Relaxed surfaces of BiCl7Hf (Pmc21)

Miller indices refer to the conventional cell with roughly a = 10.4 Å, b = 6.7 Å, c = 7.8 Å. A slab's termination, or an adsorbate's site, needn't be the most stable one. Unless it was free, the lattice is the bulk crystal's, which may come from another functional.

A (410) slab (10 Bi, 70 Cl and 10 Hf atoms), relaxed in r2SCAN+rVV10 with the first 47 atoms held:
90
Lattice="7.4608 0 0 0 28.2577 0 0 0 30.1678" pbc="T T F"
Cl 5.268 2.868 12.075
Cl 0.761 7.368 12.147
Hf 2.673 21.298 12.228
Cl 2.665 14.673 12.399
Hf 6.404 20.934 12.374
Cl 4.492 6.606 12.455
Cl 1.537 11.106 12.527
Cl 6.395 13.672 12.802
Cl 5.268 10.253 12.87
Cl 1.039 19.579 12.92
Cl 4.3 19.57 12.924
Bi 7.382 5.16 13.037
Bi 3.652 2.737 14.014
Cl 0.57 16.585 14.127
Cl 4.77 16.576 14.131
Cl 2.665 22.483 14.249
Cl 1.537 25.902 14.181
Cl 5.268 25.049 14.525
Cl 0.761 1.291 14.597
Hf 2.673 15.221 14.677
Cl 6.395 21.482 14.653
Cl 2.665 8.596 14.848
Hf 6.404 14.857 14.824
Cl 4.492 0.529 14.904
Cl 1.537 5.029 14.976
Cl 5.268 4.176 15.32
Cl 6.395 7.594 15.252
Cl 1.039 13.502 15.37
Cl 4.3 13.493 15.373
Bi 7.382 27.34 15.487
Bi 3.652 24.918 16.463
Cl 0.57 10.507 16.577
Cl 4.77 10.499 16.58
Cl 1.537 19.824 16.63
Cl 2.665 16.406 16.698
Cl 5.268 18.972 16.974
Cl 0.761 23.472 17.046
Hf 2.673 9.144 17.126
Cl 6.395 15.405 17.102
Cl 2.665 2.519 17.297
Hf 6.404 8.779 17.273
Cl 4.492 22.709 17.353
Cl 1.537 27.209 17.425
Cl 1.039 7.424 17.819
Cl 4.3 7.416 17.823
Cl 5.268 26.357 17.769
Bi 7.382 21.263 17.936
Cl 2.624 27.33 7.329
Cl 6.408 26.357 7.623
Cl 4.727 0.834 9.221
Cl 0.582 0.861 9.292
Cl 1.815 9.355 9.308
Cl 6.932 12.286 9.541
Cl 5.089 8.672 9.618
Hf 2.657 27.631 9.645
Hf 6.389 27.336 9.745
Cl 2.662 20.794 9.946
Cl 4.308 25.853 10.149
Cl 1.008 25.863 10.178
Cl 6.401 19.739 10.366
Bi 7.325 10.219 10.785
Bi 3.53 8.801 11.642
Cl 1.499 3.8 11.654
Cl 0.568 22.687 11.708
Cl 4.771 22.676 11.692
Cl 2.682 0.311 11.806
Cl 6.372 27.57 12.085
Cl 6.436 1.514 17.627
Bi 3.578 19.016 18.837
Cl 2.674 10.339 19.128
Cl 1.531 13.852 19.068
Cl 4.764 4.241 19.197
Cl 0.596 4.251 19.223
Cl 6.4 9.299 19.548
Cl 5.536 13.041 19.526
Cl 0.751 17.688 19.515
Hf 2.68 2.785 19.642
Hf 6.409 2.482 19.773
Cl 1.555 21.261 19.848
Cl 4.488 16.851 19.898
Cl 4.328 1.007 20.134
Cl 1.023 1.038 20.211
Cl 5.181 20.431 20.171
Bi 7.311 15.404 20.297
Bi 3.682 13.965 21.086
Cl 2.7 3.796 21.747
Cl 6.373 2.817 22.083
Cl 1.461 15.48 22.283
Cl 3.267 11.923 22.361
Cl 5.589 14.883 22.603

A (100) slab (2 Bi, 14 Cl and 2 Hf atoms), relaxed in r2SCAN+rVV10 with the first 4 atoms held:
18
Lattice="6.5523 0 0 0 7.4608 0 0 0 24.3485" pbc="T T F"
Cl 6.093 1.537 10.998
Cl 0.46 5.268 10.998
Cl 2.736 2.665 12.213
Cl 3.816 6.395 12.213
Cl 6.156 1.453 7.493
Cl 0.396 5.184 7.493
Cl 2.916 0.772 9.077
Cl 3.636 4.503 9.077
Bi 1.275 3.63 9.253
Bi 5.278 7.36 9.253
Cl 1.613 0.559 14.506
Cl 4.936 1.042 14.529
Hf 3.075 2.667 14.535
Cl 4.939 4.289 14.506
Cl 1.616 4.772 14.529
Hf 3.477 6.397 14.535
Cl 2.694 2.658 16.843
Cl 3.859 6.389 16.843

A (211) slab (8 Bi, 56 Cl and 8 Hf atoms), relaxed in r2SCAN+rVV10 with the first 35 atoms held:
72
Lattice="9.9295 0 0 -1.2822 14.4406 0 0 0 31.3588" pbc="T T F"
Bi 1.882 5.414 12.372
Bi 6.409 5.074 12.737
Cl 7.064 2.634 12.79
Hf 4.3 12.166 12.875
Cl 2.287 0.726 13.055
Cl 1.849 11.952 13.105
Cl 6.839 11.972 13.084
Cl 6.611 8.419 13.495
Cl 3.655 6.401 13.88
Cl 0.942 3.817 14.086
Cl 4.52 14.042 14.262
Cl 0.197 7.294 14.703
Cl -0.634 10.509 14.653
Cl 4.293 10.48 14.684
Hf 6.844 10.287 14.891
Cl 9.261 0.485 15.096
Cl 7.064 5.193 15.175
Cl 4.287 2.559 15.435
Bi 7.488 2.058 15.973
Bi 2.085 1.717 16.338
Cl 1.458 13.718 16.391
Hf -0.023 8.809 16.476
Cl 2.515 8.615 16.685
Cl 7.455 8.595 16.706
Cl 6.611 11.81 16.656
Cl 2.287 5.062 17.097
Cl 9.261 3.044 17.481
Cl 6.548 0.46 17.687
Cl 0.197 10.685 17.863
Cl 5.803 3.937 18.304
Cl -0.03 7.123 18.285
Cl 4.972 7.152 18.254
Hf 2.52 6.93 18.492
Cl 3.655 11.568 18.697
Cl 2.741 1.836 18.776
Cl 0.478 0.565 6.791
Cl 7.89 7.672 7.707
Cl 3.068 9.109 8.098
Cl 7.608 0.078 8.794
Hf 9.794 0.833 9.001
Cl 1.327 6.1 9.125
Bi 6.226 8.94 9.087
Bi 0.903 8.537 9.28
Cl 2.442 0.912 9.487
Cl 9.508 3.042 9.502
Cl 1.073 11.803 9.794
Cl 5.322 6.995 10.277
Cl 8.087 9.652 10.595
Cl 4.535 10.686 11
Cl 8.652 13.812 11.03
Cl 3.704 13.895 11.051
Hf 1.254 13.684 11.296
Cl 3.61 3.861 11.391
Cl 1.698 8.588 11.621
Cl 8.598 5.819 11.689
Cl 8.713 13.652 18.989
Bi 1.971 13.19 19.658
Cl 7.109 10.337 19.892
Bi 6.544 12.749 19.996
Hf 5.58 5.42 20.149
Cl 2.253 8.426 20.249
Cl 3.078 5.197 20.281
Cl 8.019 5.151 20.493
Cl 9.31 2.003 21.029
Cl 3.779 14.315 21.015
Cl 5.657 7.293 21.526
Cl 1.201 11.756 21.478
Cl 5.472 3.656 21.895
Cl 7.217 13.021 22.325
Hf 7.952 3.28 22.357
Cl 9.227 4.649 23.684
Cl 7.239 1.726 23.892
